Computed properties of RuCu5 (R32)

This crystal was derived from RhCu5 (R32; itself a constructed crystal) by replacing Rh by Ru.

The geometry is from r2SCAN (our DFT code, 500 eV cutoff) under symmetry constraints. Values from PBEsol (our DFT code) follow a separate relaxation.

Computing times, on virtual CPUs of a shared AMD EPYC server
Method | k-points | One run
r2SCAN (our DFT code) | 11×11×11 | 1.8 min on 1 CPU
PBEsol (our DFT code) | 11×11×11 | 80 s on 1 CPU
TM (VASP) | 11×11×11 | not given
r2SCAN+SOC (our DFT code) | 11×11×11 | 2.2 min on 2 CPUs
HSE06 (our DFT code) | 9×9×9 | 73 s on 8 CPUs
HSE12s+SOC (our DFT code) | 9×9×9 | 6.8 min on 16 CPUs
One run is the wall time to compute the 6-atom cell from scratch, at fixed geometry with those k-points, plus any analysis of its bands, orbitals and charges, which differs between methods.

The plasma energy is the unscreened one, from the bands' slopes on the Fermi surface, which was sampled on a fine grid of its own, and not on the k-mesh. It is not the plasmon's energy, which is shifted by transitions between bands. Among metals that have been measured, Drude fits to optical data mostly come within 10% of such values for simple and noble metals. They are up to about 40% lower for transition metals and their compounds, and lower still for strongly correlated ones. The mean over directions is a root mean square. The resistivity is only the part that phonons cause in a perfect, ordered crystal, by the Boltzmann equation with harmonic phonons and no thermal expansion. In tests, half of 74 compounds measured 1.1 to 2 times r2SCAN's value, or 1.2 to 2.1 times PBEsol's, in part from their defects. A quarter measured more, carbides often several times as much, and a few about a third less than was computed. The mean over directions is the inverse of the mean conductivity, and is near a polycrystal's value.

data_RuCu5
_symmetry_space_group_name_H-M 'R32'
_symmetry_Int_Tables_number 155
_cell_length_a 4.429
_cell_length_b 4.429
_cell_length_c 12.668
_cell_angle_alpha 90
_cell_angle_beta 90
_cell_angle_gamma 120
loop_
_atom_site_label
_atom_site_fract_x
_atom_site_fract_y
_atom_site_fract_z
Cu1 0 0 0.332
Cu2 0 0.3309 0.5
Ru1 0 0 0

At 0 K, r2SCAN finds no imaginary vibration in a supercell of 384 atoms. In r2SCAN it is unstable against its elements.

Method | Formation energy (eV/atom) | Volume per atom (Å³) | Resistivity from phonons at 300 K (mean over directions), in μΩ cm | Drude plasma energy (mean over directions), in eV
r2SCAN | 0.207 | 11.96 | 22.01 | 3.07
PBEsol | 0.212 | 11.82 | 21.48 | 3.01

It has no band gap in r2SCAN, and the states at the Fermi level are mainly Ru d and Cu d. It has none in HSE06 or HSE12s+SOC either.